Relaxed point defects in Bi4GeS7 (P-3m1)

Each is one defect in a periodic cell, named by the atoms that it adds and removes. Nearby atoms may have rearranged, and its site needn't be the most stable one. Unless it was free, the lattice is the bulk crystal's, which may come from another functional.

One S vacancy (Bi28Ge7S48, charge +2), loosely relaxed in r2SCAN+rVV10:
83
Lattice="7.967 6.8996 0 9.9588 -3.4498 0 1.9918 3.4498 -21.8859" pbc="T T T"
Ge 13.958 3.633 -21.672
Ge 12.071 6.86 -21.716
Ge 15.753 6.853 -21.698
S 9.515 1.027 -20.538
S 4.13 5.002 -20.543
S 10.278 7.759 -20.522
S 7.913 4.574 -20.369
S 12.124 4.641 -20.343
S 15.798 4.71 -20.334
S 13.909 7.914 -20.327
Bi 7.967 2.283 -18.459
Bi 11.937 2.299 -18.463
Bi 5.966 5.735 -18.454
Bi 17.937 5.731 -18.46
Bi 9.967 5.761 -18.453
Bi 3.971 2.298 -18.445
Bi 13.94 5.74 -18.387
S 11.939 -0.006 -17.035
S 13.831 3.335 -17.016
S 5.919 3.441 -17.032
S 9.982 3.395 -17.037
S 16.087 6.833 -17.012
S 8.015 6.916 -17.032
S 11.889 7.004 -17.002
S 5.986 1.162 -14.282
S 9.961 1.168 -14.265
S 13.931 1.154 -14.264
S 7.968 4.614 -14.286
S 11.947 4.624 -14.279
S 15.922 4.598 -14.287
S 9.953 8.077 -14.266
Bi 3.985 2.3 -12.81
Bi 7.964 2.309 -12.813
Bi 11.944 2.309 -12.809
Bi 5.974 5.749 -12.818
Bi 9.954 5.758 -12.814
Bi 13.941 5.754 -12.818
Bi 17.914 5.752 -12.813
S 7.963 0.008 -10.945
S 11.938 0.001 -10.944
S 5.972 3.443 -10.94
S 13.944 3.444 -10.938
S 9.966 3.461 -10.934
S 7.96 6.899 -10.949
S 11.955 6.891 -10.946
Bi 1.994 1.134 -9.076
Bi 5.976 1.142 -9.055
Bi 13.946 1.143 -9.065
Bi 9.952 1.15 -9.065
Bi 7.962 4.597 -9.073
Bi 11.955 4.598 -9.06
Bi 15.937 4.602 -9.072
S 9.973 -1.163 -7.622
S 3.974 2.267 -7.601
S 7.949 2.302 -7.593
S 11.95 2.281 -7.621
S 5.973 5.749 -7.612
S 9.951 5.725 -7.614
S 13.963 5.74 -7.587
S 11.974 0.047 -4.862
S 10.016 3.395 -4.856
S 13.852 3.463 -4.861
S 7.988 6.934 -4.888
S 3.921 -0.199 -4.801
S 8.207 0.099 -4.808
S 5.77 3.62 -4.816
Bi 1.969 1.105 -3.41
Bi 10.054 1.147 -3.391
Bi 5.984 1.173 -3.395
Bi 13.888 1.228 -3.409
Bi 11.906 4.54 -3.406
Bi 7.952 4.643 -3.429
Bi 15.974 4.623 -3.43
S 6.048 -0.985 -1.567
S 7.819 2.258 -1.556
S 9.793 5.853 -1.55
S 9.838 -1.305 -1.522
S 4.181 2.232 -1.535
S 16.101 2.296 -1.54
Ge 7.956 6.863 -0.265
Ge 7.795 -0.161 -0.122
Ge 6.152 3.339 -0.15
Ge 4.057 0.293 -0.035

One S vacancy (Bi28Ge7S48), loosely relaxed in r2SCAN+rVV10:
83
Lattice="7.967 6.8996 0 9.9588 -3.4498 0 1.9918 3.4498 -21.8859" pbc="T T T"
Ge 6.009 3.572 -21.86
Ge 15.964 7.169 -21.87
Ge 14.19 3.353 -21.771
Ge 11.714 6.833 -21.848
S 9.725 1.131 -20.455
S 11.936 4.622 -20.352
S 4.121 4.785 -20.446
S 10.1 7.883 -20.44
S 15.891 4.514 -20.339
S 7.904 4.604 -20.337
S 14.007 8.096 -20.333
Bi 13.935 5.733 -18.583
Bi 4.007 2.282 -18.477
Bi 7.923 2.29 -18.49
Bi 11.939 2.344 -18.468
Bi 9.99 5.715 -18.496
Bi 17.925 5.713 -18.463
Bi 5.998 5.753 -18.467
S 11.936 -0.014 -17.062
S 13.859 3.428 -17.055
S 15.983 6.823 -17.079
S 11.961 6.933 -17.068
S 5.924 3.404 -17.015
S 10.01 3.42 -17.024
S 8.005 6.927 -17.019
S 5.98 1.16 -14.267
S 9.961 1.163 -14.266
S 13.937 1.165 -14.267
S 7.967 4.615 -14.271
S 11.947 4.622 -14.263
S 15.929 4.606 -14.273
S 9.959 8.07 -14.265
Bi 3.984 2.303 -12.817
Bi 7.966 2.302 -12.815
Bi 11.949 2.306 -12.817
Bi 5.975 5.755 -12.818
Bi 9.956 5.756 -12.814
Bi 13.941 5.752 -12.813
Bi 17.921 5.751 -12.818
S 7.965 0.001 -10.939
S 11.949 -0.004 -10.945
S 5.977 3.444 -10.936
S 9.955 3.455 -10.94
S 13.948 3.451 -10.943
S 7.961 6.901 -10.94
S 11.953 6.9 -10.94
Bi 1.994 1.145 -9.065
Bi 5.98 1.144 -9.055
Bi 9.96 1.146 -9.074
Bi 13.943 1.147 -9.071
Bi 7.969 4.597 -9.064
Bi 11.956 4.592 -9.07
Bi 15.936 4.595 -9.058
S 9.966 -1.16 -7.612
S 3.98 2.289 -7.613
S 7.973 2.288 -7.611
S 11.948 2.283 -7.627
S 5.971 5.738 -7.606
S 9.964 5.727 -7.613
S 13.94 5.728 -7.606
S 9.989 3.419 -4.861
S 13.852 3.429 -4.874
S 8.002 6.928 -4.872
S 3.948 0.037 -4.85
S 7.965 0.047 -4.834
S 11.955 0.078 -4.842
S 5.947 3.478 -4.836
Bi 5.96 1.177 -3.537
Bi 2.032 1.094 -3.423
Bi 7.898 4.608 -3.413
Bi 15.956 4.672 -3.449
Bi 10.181 1.282 -3.312
Bi 13.722 1.305 -3.335
Bi 11.916 4.319 -3.328
S 9.808 -1.236 -1.516
S 6.038 -1.139 -1.475
S 7.931 2.346 -1.458
S 16.048 2.309 -1.506
S 9.86 5.843 -1.513
S 4.046 2.299 -1.435
Ge 7.944 6.863 -0.267
Ge 7.974 -0.132 -0.085
Ge 6.01 3.361 -0.052

One S vacancy (Bi28Ge7S48, charge +1, atomic moments summing to 0.6 μB), loosely relaxed in r2SCAN+rVV10:
83
Lattice="7.967 6.8996 0 9.9588 -3.4498 0 1.9918 3.4498 -21.8859" pbc="T T T"
Ge 13.995 3.578 -21.664
Ge 12.031 6.879 -21.713
Ge 15.833 6.929 -21.734
S 9.584 1.048 -20.488
S 4.112 4.945 -20.492
S 10.25 7.812 -20.487
S 7.896 4.585 -20.326
S 12.114 4.654 -20.335
S 15.809 4.675 -20.322
S 13.926 7.938 -20.317
Bi 3.984 2.299 -18.46
Bi 7.958 2.295 -18.476
Bi 11.94 2.314 -18.468
Bi 5.978 5.744 -18.473
Bi 17.936 5.734 -18.471
Bi 9.975 5.757 -18.477
Bi 13.949 5.742 -18.421
S 11.942 0 -17.049
S 5.927 3.44 -17.031
S 9.978 3.408 -17.036
S 13.828 3.352 -17.016
S 16.083 6.832 -17.017
S 8.028 6.912 -17.038
S 11.897 6.995 -17.014
S 5.984 1.164 -14.264
S 9.961 1.171 -14.252
S 13.932 1.158 -14.253
S 7.967 4.614 -14.262
S 11.944 4.626 -14.261
S 15.926 4.6 -14.268
S 9.953 8.077 -14.251
Bi 3.982 2.302 -12.802
Bi 7.965 2.303 -12.8
Bi 11.946 2.308 -12.802
Bi 5.971 5.749 -12.806
Bi 9.954 5.758 -12.802
Bi 13.94 5.753 -12.807
Bi 17.916 5.755 -12.805
S 7.961 0.003 -10.936
S 11.943 -0.002 -10.941
S 5.973 3.442 -10.932
S 13.945 3.448 -10.933
S 9.96 3.46 -10.93
S 7.958 6.899 -10.938
S 11.955 6.894 -10.938
Bi 1.994 1.142 -9.069
Bi 5.977 1.144 -9.055
Bi 9.955 1.147 -9.07
Bi 13.944 1.142 -9.066
Bi 7.965 4.595 -9.066
Bi 11.954 4.596 -9.064
Bi 15.935 4.6 -9.064
S 9.969 -1.165 -7.616
S 3.977 2.275 -7.604
S 7.961 2.29 -7.602
S 11.947 2.28 -7.628
S 5.969 5.741 -7.611
S 9.955 5.726 -7.614
S 13.95 5.735 -7.594
S 11.969 0.068 -4.88
S 10.004 3.398 -4.883
S 13.842 3.448 -4.89
S 7.994 6.928 -4.874
S 3.92 -0.107 -4.806
S 8.121 0.074 -4.817
S 5.854 3.565 -4.815
Bi 5.985 1.177 -3.455
Bi 2.01 1.096 -3.419
Bi 10.121 1.204 -3.375
Bi 13.813 1.266 -3.402
Bi 11.906 4.441 -3.4
Bi 7.927 4.624 -3.423
Bi 15.967 4.662 -3.447
S 9.789 -1.27 -1.523
S 6.036 -1.037 -1.531
S 4.156 2.255 -1.506
S 7.853 2.264 -1.536
S 16.087 2.272 -1.529
S 9.83 5.878 -1.546
Ge 7.957 6.863 -0.277
Ge 7.834 -0.147 -0.161
Ge 6.13 3.341 -0.17
Ge 4.06 0.276 -0.048

One interstitial H atom (Bi28Ge7HS49, charge +1), loosely relaxed in r2SCAN+rVV10:
85
Lattice="7.9678 6.9003 0 9.9598 -3.4502 0 1.992 3.4502 -21.8747" pbc="T T T"
Ge 15.874 6.931 -21.841
S 9.949 1.137 -20.403
S 3.983 4.585 -20.404
S 7.977 4.589 -20.403
S 11.942 4.581 -20.4
S 15.934 4.602 -20.404
S 9.959 8.038 -20.407
S 13.981 8.017 -20.415
Bi 3.981 2.291 -18.497
Bi 7.978 2.29 -18.505
Bi 11.951 2.29 -18.513
Bi 5.976 5.74 -18.51
Bi 9.963 5.74 -18.504
Bi 13.947 5.732 -18.503
Bi 17.925 5.733 -18.516
S 11.962 -0.029 -17.051
S 5.975 3.431 -17.052
S 13.946 3.421 -17.05
S 7.966 6.877 -17.05
S 15.938 6.874 -17.052
S 9.969 3.43 -17.046
S 11.955 6.883 -17.047
S 5.968 1.169 -14.281
S 9.923 1.183 -14.273
S 13.925 1.171 -14.276
S 7.959 4.611 -14.28
S 11.951 4.622 -14.276
S 15.929 4.618 -14.28
S 9.944 8.075 -14.281
Bi 7.978 2.3 -12.859
Bi 3.952 2.314 -12.844
Bi 11.948 2.319 -12.802
Bi 5.961 5.781 -12.838
Bi 9.948 5.754 -12.823
Bi 13.932 5.758 -12.835
Bi 17.924 5.752 -12.806
S 7.965 0 -10.923
S 11.95 0.009 -10.948
S 13.929 3.445 -10.945
S 9.954 3.459 -10.946
S 7.962 6.908 -10.943
S 11.936 6.902 -10.928
S 5.9 3.495 -10.847
Bi 9.877 1.119 -9.097
Bi 14.08 1.075 -9.13
Bi 1.974 1.185 -9.08
Bi 8.018 4.608 -9.056
Bi 15.925 4.59 -9.073
Bi 11.931 4.672 -9.104
Bi 5.977 1.109 -9.041
S 9.93 -1.158 -7.612
S 4.003 2.287 -7.617
S 7.961 2.282 -7.604
S 11.847 2.339 -7.551
S 6 5.708 -7.622
S 13.931 5.722 -7.599
S 9.97 5.776 -7.604
H 11.096 2.805 -6.43
S 10.016 3.444 -4.866
S 3.991 0.021 -4.848
S 7.966 0.022 -4.848
S 11.951 0.012 -4.847
S 5.957 3.483 -4.844
S 13.947 3.469 -4.843
S 7.949 6.93 -4.849
Bi 1.988 1.149 -3.387
Bi 9.96 1.141 -3.38
Bi 5.972 1.161 -3.391
Bi 13.93 1.161 -3.38
Bi 7.911 4.641 -3.374
Bi 11.971 4.614 -3.378
Bi 15.933 4.622 -3.378
S 16.01 2.27 -1.56
S 5.967 -1.128 -1.507
S 9.971 -1.138 -1.508
S 3.981 2.302 -1.499
S 7.975 2.321 -1.503
S 11.942 2.311 -1.498
S 9.958 5.756 -1.5
Ge 3.982 0.017 -0.023
Ge 7.976 0.002 0.002
Ge 11.952 -0.003 -0.012
Ge 5.991 3.438 -0.016
Ge 9.943 3.442 -0.032
Ge 7.984 6.885 -0.009

One interstitial H atom (Bi28Ge7HS49, charge -1), loosely relaxed in r2SCAN+rVV10:
85
Lattice="7.9678 6.9003 0 9.9598 -3.4502 0 1.992 3.4502 -21.8747" pbc="T T T"
Ge 11.945 -0.001 -21.858
Ge 9.961 3.45 -21.866
Ge 5.978 3.451 -21.858
Ge 13.953 3.463 -21.872
Ge 11.955 6.898 -21.859
S 9.961 1.139 -20.386
S 3.981 4.583 -20.386
S 7.964 4.591 -20.387
S 11.95 4.59 -20.384
S 15.932 4.586 -20.382
S 9.966 8.043 -20.384
S 13.93 8.041 -20.383
Bi 3.986 2.292 -18.488
Bi 7.966 2.291 -18.485
Bi 11.956 2.287 -18.485
Bi 5.976 5.737 -18.485
Bi 9.961 5.741 -18.485
Bi 13.944 5.739 -18.481
Bi 17.931 5.744 -18.484
S 11.949 -0.022 -17.039
S 5.981 3.427 -17.039
S 9.959 3.427 -17.042
S 13.944 3.426 -17.04
S 7.969 6.881 -17.04
S 11.952 6.876 -17.037
S 15.937 6.88 -17.037
S 5.968 1.178 -14.306
S 9.99 1.175 -14.313
S 13.95 1.16 -14.314
S 7.949 4.62 -14.331
S 11.961 4.591 -14.333
S 15.929 4.593 -14.311
S 9.981 8.079 -14.329
Bi 7.923 2.321 -12.862
Bi 13.959 5.698 -12.858
Bi 9.965 5.752 -12.925
Bi 17.97 5.796 -12.869
Bi 3.999 2.327 -12.827
Bi 11.971 2.28 -12.832
Bi 5.947 5.75 -12.833
S 7.975 -0.006 -11.039
S 11.931 0.001 -11.001
S 5.982 3.428 -11.007
S 9.987 3.469 -11.028
S 13.965 3.455 -10.992
S 7.981 6.882 -11.035
S 11.933 6.902 -11.033
Bi 1.999 1.14 -9.173
Bi 5.988 1.123 -9.178
Bi 9.951 1.166 -9.18
Bi 7.973 4.595 -9.187
Bi 11.949 4.598 -9.168
Bi 15.965 4.597 -9.175
Bi 13.949 1.145 -8.167
S 9.996 -1.117 -7.718
S 7.931 2.281 -7.718
S 9.946 5.742 -7.749
S 13.98 5.697 -7.721
S 3.995 1.936 -7.575
S 11.64 2.466 -7.559
S 6.301 5.911 -7.576
H 13.952 1.153 -6.342
S 3.977 0.004 -4.803
S 7.968 0.024 -4.832
S 11.925 0.013 -4.816
S 5.995 3.461 -4.816
S 9.939 3.491 -4.805
S 13.939 3.495 -4.82
S 7.985 6.931 -4.804
Bi 1.984 1.16 -3.357
Bi 5.982 1.153 -3.377
Bi 9.947 1.16 -3.378
Bi 13.941 1.162 -3.399
Bi 7.968 4.608 -3.356
Bi 11.948 4.617 -3.361
Bi 15.937 4.621 -3.38
S 5.982 -1.144 -1.474
S 9.959 -1.131 -1.478
S 4.002 2.33 -1.48
S 7.962 2.307 -1.476
S 11.966 2.29 -1.48
S 15.908 2.318 -1.48
S 9.961 5.761 -1.464
Ge 13.948 3.442 -0.004
Ge 5.964 3.451 0

One interstitial H atom (Bi28Ge7HS49, atomic moments summing to 0.7 μB), loosely relaxed in r2SCAN+rVV10:
85
Lattice="7.9678 6.9003 0 9.9598 -3.4502 0 1.992 3.4502 -21.8747" pbc="T T T"
Ge 11.953 0.001 -21.853
Ge 5.974 3.447 -21.85
Ge 9.958 3.452 -21.864
Ge 13.953 3.465 -21.871
Ge 7.954 6.896 -21.872
Ge 11.951 6.905 -21.853
S 9.961 1.137 -20.388
S 3.98 4.583 -20.387
S 7.965 4.581 -20.393
S 11.965 4.593 -20.392
S 15.925 4.588 -20.39
S 9.968 8.05 -20.39
S 13.928 8.044 -20.376
Bi 3.986 2.291 -18.484
Bi 7.972 2.292 -18.48
Bi 11.955 2.292 -18.486
Bi 5.98 5.74 -18.498
Bi 9.963 5.745 -18.495
Bi 13.948 5.742 -18.476
Bi 17.928 5.747 -18.481
S 11.945 -0.015 -17.04
S 5.98 3.436 -17.039
S 9.962 3.444 -17.042
S 13.954 3.419 -17.045
S 7.971 6.875 -17.044
S 11.945 6.873 -17.038
S 15.943 6.887 -17.026
S 5.96 1.175 -14.326
S 10.003 1.178 -14.32
S 13.946 1.155 -14.321
S 7.948 4.618 -14.339
S 11.971 4.586 -14.347
S 15.928 4.599 -14.326
S 9.975 8.077 -14.339
Bi 7.919 2.326 -12.872
Bi 13.96 5.7 -12.865
Bi 9.967 5.755 -12.931
Bi 17.975 5.796 -12.866
Bi 3.999 2.317 -12.832
Bi 11.972 2.285 -12.835
Bi 5.954 5.758 -12.84
S 7.965 -0.001 -11.025
S 11.94 0.011 -11.012
S 5.981 3.434 -11.02
S 9.977 3.462 -11.031
S 13.974 3.456 -11.008
S 7.995 6.885 -11.037
S 11.931 6.891 -11.028
Bi 5.986 1.134 -9.187
Bi 1.996 1.152 -9.191
Bi 9.958 1.153 -9.193
Bi 7.976 4.589 -9.209
Bi 11.965 4.595 -9.193
Bi 15.96 4.595 -9.195
Bi 13.935 1.142 -8.112
S 9.961 5.752 -7.755
S 9.982 -1.126 -7.707
S 7.941 2.281 -7.715
S 13.989 5.708 -7.715
S 6.297 5.909 -7.576
S 3.985 1.936 -7.547
S 11.625 2.473 -7.549
H 13.957 1.173 -6.287
S 3.976 -0.014 -4.811
S 7.972 0.015 -4.842
S 11.905 -0.009 -4.814
S 6.013 3.443 -4.81
S 9.935 3.498 -4.807
S 13.927 3.515 -4.798
S 7.98 6.92 -4.815
Bi 1.985 1.149 -3.357
Bi 5.981 1.14 -3.374
Bi 9.939 1.159 -3.371
Bi 13.936 1.152 -3.393
Bi 15.94 4.619 -3.369
Bi 7.965 4.613 -3.349
Bi 11.935 4.616 -3.341
S 5.985 -1.146 -1.466
S 9.969 -1.126 -1.474
S 3.994 2.322 -1.482
S 7.957 2.305 -1.472
S 11.973 2.284 -1.471
S 15.905 2.313 -1.472
S 9.95 5.762 -1.457
Ge 13.951 3.445 0.001

One Ge vacancy (Bi28Ge6S49, charge -2), relaxed in r2SCAN+rVV10:
83
Lattice="7.9678 6.9003 0 9.9598 -3.4502 0 1.992 3.4502 -21.8747" pbc="T T T"
Ge 9.963 3.392 -21.871
Ge 5.902 3.475 -21.866
Ge 8.026 6.961 -21.858
S 9.853 1.188 -20.386
S 4.087 4.638 -20.379
S 11.956 4.571 -20.39
S 15.964 4.611 -20.383
S 9.951 7.945 -20.382
S 13.904 8.048 -20.38
S 7.968 4.585 -20.343
Bi 11.94 2.285 -18.557
Bi 5.945 5.708 -18.553
Bi 9.955 5.779 -18.553
Bi 3.989 2.317 -18.541
Bi 8.006 2.269 -18.544
Bi 13.941 5.744 -18.538
Bi 17.95 5.724 -18.542
S 11.951 -0.005 -17.06
S 9.983 3.368 -17.06
S 13.896 3.427 -17.071
S 15.948 6.838 -17.064
S 8.015 6.917 -17.053
S 11.981 6.91 -17.066
S 5.913 3.445 -17.05
S 5.978 1.166 -14.273
S 9.956 1.157 -14.268
S 13.94 1.17 -14.27
S 7.967 4.612 -14.279
S 11.946 4.619 -14.274
S 15.933 4.61 -14.275
S 9.965 8.07 -14.27
Bi 3.983 2.307 -12.818
Bi 7.967 2.304 -12.819
Bi 11.95 2.305 -12.82
Bi 5.975 5.754 -12.821
Bi 9.956 5.757 -12.822
Bi 13.942 5.755 -12.823
Bi 17.927 5.752 -12.818
S 7.966 -0.001 -10.937
S 11.95 0.002 -10.943
S 9.959 3.45 -10.939
S 13.941 3.449 -10.942
S 5.977 3.451 -10.934
S 7.967 6.897 -10.934
S 11.952 6.901 -10.939
Bi 1.992 1.149 -9.058
Bi 5.976 1.145 -9.053
Bi 9.962 1.143 -9.055
Bi 13.944 1.145 -9.054
Bi 7.969 4.594 -9.056
Bi 11.951 4.595 -9.057
Bi 15.935 4.594 -9.058
S 9.953 -1.17 -7.606
S 3.985 2.288 -7.601
S 7.972 2.28 -7.602
S 11.951 2.287 -7.597
S 5.979 5.73 -7.607
S 9.961 5.743 -7.609
S 13.94 5.734 -7.604
S 7.934 -0.013 -4.818
S 11.905 -0.018 -4.826
S 3.967 0.059 -4.81
S 6.021 3.473 -4.813
S 9.94 3.533 -4.826
S 14.009 3.457 -4.83
S 7.967 6.911 -4.821
Bi 9.967 1.123 -3.324
Bi 1.968 1.18 -3.33
Bi 5.98 1.162 -3.344
Bi 13.975 1.188 -3.333
Bi 7.989 4.616 -3.332
Bi 11.915 4.634 -3.336
Bi 15.933 4.594 -3.345
S 6.011 -1.144 -1.501
S 9.967 -1.04 -1.502
S 3.95 2.293 -1.499
S 7.957 2.33 -1.49
S 11.943 2.296 -1.537
S 15.838 2.256 -1.491
S 10.061 5.705 -1.499
Ge 11.904 -0.036 -0.034
Ge 14.041 3.425 0
Ge 9.962 3.521 -0.01

One Ge vacancy (Bi28Ge6S49), loosely relaxed in r2SCAN+rVV10:
83
Lattice="7.9678 6.9003 0 9.9598 -3.4502 0 1.992 3.4502 -21.8747" pbc="T T T"
Ge 16.02 6.821 -21.693
Ge 12.034 6.953 -21.701
S 7.732 4.404 -20.509
S 4.28 4.486 -20.505
S 9.816 1.108 -20.376
S 12.05 4.682 -20.403
S 15.915 4.688 -20.353
S 10.03 7.94 -20.375
S 13.931 7.921 -20.304
Bi 8.019 2.192 -18.497
Bi 11.947 2.246 -18.542
Bi 4.044 2.3 -18.534
Bi 5.962 5.659 -18.511
Bi 13.966 5.704 -18.479
Bi 17.967 5.722 -18.496
Bi 9.966 5.807 -18.509
S 11.976 0.013 -17.078
S 10.063 3.324 -17.104
S 13.902 3.318 -17.079
S 11.865 6.86 -17.06
S 5.946 3.423 -17.032
S 16.002 6.821 -17.017
S 8.036 6.873 -17.044
S 5.99 1.152 -14.264
S 7.995 4.6 -14.267
S 11.968 4.611 -14.257
S 15.948 4.597 -14.261
S 9.977 1.153 -14.248
S 13.962 1.158 -14.247
S 9.976 8.071 -14.248
Bi 4.002 2.3 -12.797
Bi 7.985 2.297 -12.805
Bi 11.97 2.303 -12.799
Bi 5.995 5.749 -12.808
Bi 13.959 5.749 -12.803
Bi 17.942 5.749 -12.798
Bi 9.979 5.754 -12.807
S 7.982 0 -10.923
S 11.969 -0.002 -10.926
S 5.993 3.446 -10.916
S 9.971 3.448 -10.928
S 13.963 3.448 -10.928
S 7.994 6.898 -10.917
S 11.975 6.898 -10.924
Bi 15.957 4.595 -9.054
Bi 2.015 1.143 -9.046
Bi 5.998 1.144 -9.04
Bi 9.98 1.147 -9.046
Bi 13.968 1.152 -9.042
Bi 7.989 4.599 -9.047
Bi 11.968 4.598 -9.046
S 9.979 -1.167 -7.601
S 4.018 2.301 -7.58
S 7.997 2.283 -7.587
S 11.966 2.294 -7.586
S 5.998 5.743 -7.599
S 9.971 5.748 -7.592
S 13.955 5.728 -7.59
S 7.958 -0.049 -4.818
S 11.953 0.031 -4.813
S 3.937 0.06 -4.811
S 14.006 3.469 -4.791
S 6.173 3.607 -4.761
S 9.981 3.618 -4.75
S 7.906 6.969 -4.742
Bi 1.984 1.242 -3.35
Bi 6.033 1.196 -3.392
Bi 10.002 1.163 -3.349
Bi 14.005 1.291 -3.349
Bi 8.01 4.658 -3.257
Bi 11.937 4.713 -3.318
Bi 15.964 4.653 -3.315
S 9.923 -0.98 -1.505
S 11.941 2.234 -1.545
S 4.025 2.264 -1.461
S 7.9 2.315 -1.493
S 5.876 -0.874 -1.353
S 15.884 2.222 -1.44
S 10.39 5.965 -1.254
Ge 7.916 -0.012 -0.061
Ge 3.988 0.394 -0.141
Ge 11.816 0.167 -0.047
Ge 6.143 3.597 -0.045

One Ge vacancy (Bi28Ge6S49, charge -1, atomic moments summing to 0.7 μB), relaxed in r2SCAN+rVV10:
83
Lattice="7.9678 6.9003 0 9.9598 -3.4502 0 1.992 3.4502 -21.8747" pbc="T T T"
Ge 9.944 3.383 -21.861
Ge 5.895 3.492 -21.856
Ge 8.029 6.952 -21.863
S 9.833 1.198 -20.42
S 11.94 4.554 -20.425
S 15.973 4.584 -20.407
S 4.082 4.663 -20.408
S 9.966 7.917 -20.437
S 13.904 8.071 -20.417
S 7.968 4.584 -20.341
Bi 3.985 2.32 -18.561
Bi 11.929 2.286 -18.555
Bi 5.943 5.721 -18.553
Bi 13.936 5.748 -18.584
Bi 17.965 5.717 -18.577
Bi 9.954 5.776 -18.552
Bi 8.001 2.269 -18.54
S 11.939 -0.022 -17.083
S 5.892 3.439 -17.075
S 9.974 3.37 -17.068
S 13.874 3.465 -17.103
S 15.954 6.787 -17.115
S 8.021 6.934 -17.075
S 12.004 6.914 -17.098
S 5.982 1.162 -14.284
S 9.955 1.153 -14.276
S 13.935 1.173 -14.279
S 7.965 4.613 -14.289
S 11.946 4.621 -14.282
S 15.932 4.607 -14.282
S 9.967 8.068 -14.276
Bi 3.986 2.306 -12.822
Bi 7.966 2.304 -12.82
Bi 11.946 2.308 -12.819
Bi 17.924 5.749 -12.817
Bi 5.973 5.754 -12.82
Bi 9.957 5.755 -12.82
Bi 13.942 5.754 -12.82
S 7.967 -0.003 -10.937
S 11.954 0.002 -10.945
S 9.959 3.45 -10.939
S 13.939 3.449 -10.941
S 5.979 3.45 -10.935
S 7.964 6.898 -10.931
S 11.951 6.902 -10.94
Bi 5.976 1.146 -9.056
Bi 9.961 1.145 -9.057
Bi 13.945 1.145 -9.056
Bi 1.994 1.151 -9.06
Bi 7.972 4.592 -9.057
Bi 11.951 4.595 -9.057
Bi 15.932 4.594 -9.055
S 9.951 -1.168 -7.601
S 3.986 2.291 -7.595
S 7.972 2.278 -7.595
S 11.953 2.286 -7.588
S 5.984 5.727 -7.598
S 9.963 5.747 -7.601
S 13.935 5.737 -7.593
S 7.912 -0.019 -4.785
S 11.901 -0.036 -4.803
S 3.962 0.111 -4.761
S 6.042 3.436 -4.781
S 9.949 3.531 -4.816
S 14.029 3.462 -4.806
S 7.981 6.928 -4.795
Bi 9.967 1.126 -3.329
Bi 1.956 1.185 -3.294
Bi 5.984 1.154 -3.297
Bi 13.979 1.179 -3.331
Bi 7.997 4.617 -3.334
Bi 11.922 4.634 -3.34
Bi 15.935 4.587 -3.321
S 6.012 -1.166 -1.466
S 15.845 2.233 -1.465
S 3.945 2.323 -1.476
S 7.975 2.348 -1.454
S 11.943 2.303 -1.538
S 10.08 5.695 -1.463
S 9.953 -1.012 -1.448
Ge 11.896 -0.031 -0.027
Ge 14.041 3.412 -0.014
Ge 9.979 3.53 -0.021

One Ge vacancy (Bi28Ge6S49, charge +2), loosely relaxed in r2SCAN+rVV10:
83
Lattice="7.9678 6.9003 0 9.9598 -3.4502 0 1.992 3.4502 -21.8747" pbc="T T T"
Ge 11.744 7.039 -21.864
Ge 13.968 3.344 -21.722
Ge 7.875 6.815 -21.644
S 17.519 7.055 -21.621
S 11.946 4.597 -20.378
S 4.016 4.697 -20.357
S 14.024 8.014 -20.442
S 7.846 4.633 -20.27
S 9.973 7.933 -20.327
S 15.943 4.386 -20.22
Bi 5.946 5.682 -18.488
Bi 17.88 5.673 -18.46
Bi 9.946 5.755 -18.468
Bi 3.904 2.257 -18.437
Bi 8.03 2.256 -18.391
Bi 11.871 2.298 -18.429
Bi 13.934 5.7 -18.434
S 12.004 -0.061 -16.996
S 6.1 3.227 -17.032
S 13.72 3.384 -17.021
S 15.926 6.788 -16.981
S 11.962 6.89 -17.019
S 7.997 6.985 -17.017
S 9.943 3.407 -16.93
S 9.993 1.136 -14.256
S 4.035 4.59 -14.268
S 7.994 4.607 -14.259
S 15.951 4.582 -14.261
S 6.011 1.135 -14.24
S 11.977 4.609 -14.241
S 10 8.048 -14.244
Bi 4.022 2.289 -12.784
Bi 7.998 2.289 -12.793
Bi 11.989 2.285 -12.799
Bi 6.008 5.736 -12.786
Bi 9.986 5.739 -12.782
Bi 13.977 5.733 -12.778
Bi 17.959 5.731 -12.793
S 8.005 -0.015 -10.92
S 11.981 -0.013 -10.934
S 6.01 3.437 -10.923
S 10.005 3.429 -10.929
S 13.973 3.433 -10.922
S 7.994 6.886 -10.921
S 11.982 6.885 -10.924
Bi 2.025 1.138 -9.068
Bi 6.008 1.134 -9.067
Bi 9.996 1.13 -9.06
Bi 13.977 1.138 -9.058
Bi 8.002 4.578 -9.065
Bi 11.987 4.583 -9.058
Bi 15.972 4.583 -9.052
S 9.993 -1.176 -7.593
S 4.012 2.282 -7.607
S 7.997 2.264 -7.605
S 11.979 2.285 -7.581
S 6.018 5.714 -7.598
S 9.99 5.734 -7.605
S 13.979 5.732 -7.586
S 3.953 0.155 -4.898
S 5.985 3.499 -4.891
S 14.052 3.507 -4.862
S 9.798 3.564 -4.9
S 8.016 0.039 -4.822
S 11.969 0.075 -4.844
S 7.956 6.974 -4.812
Bi 5.936 1.296 -3.49
Bi 13.947 1.252 -3.469
Bi 11.873 4.731 -3.522
Bi 1.99 1.238 -3.357
Bi 9.92 1.175 -3.413
Bi 8.035 4.707 -3.408
Bi 15.954 4.63 -3.324
S 5.755 -1.067 -1.578
S 10.009 5.734 -1.584
S 9.976 -0.943 -1.5
S 3.965 2.305 -1.456
S 7.989 2.209 -1.396
S 12.22 2.508 -1.418
S 15.966 2.33 -1.314
Ge 13.365 4.024 -0.279
Ge 8.264 0.137 -0.076
Ge 3.8 0.227 -0.023
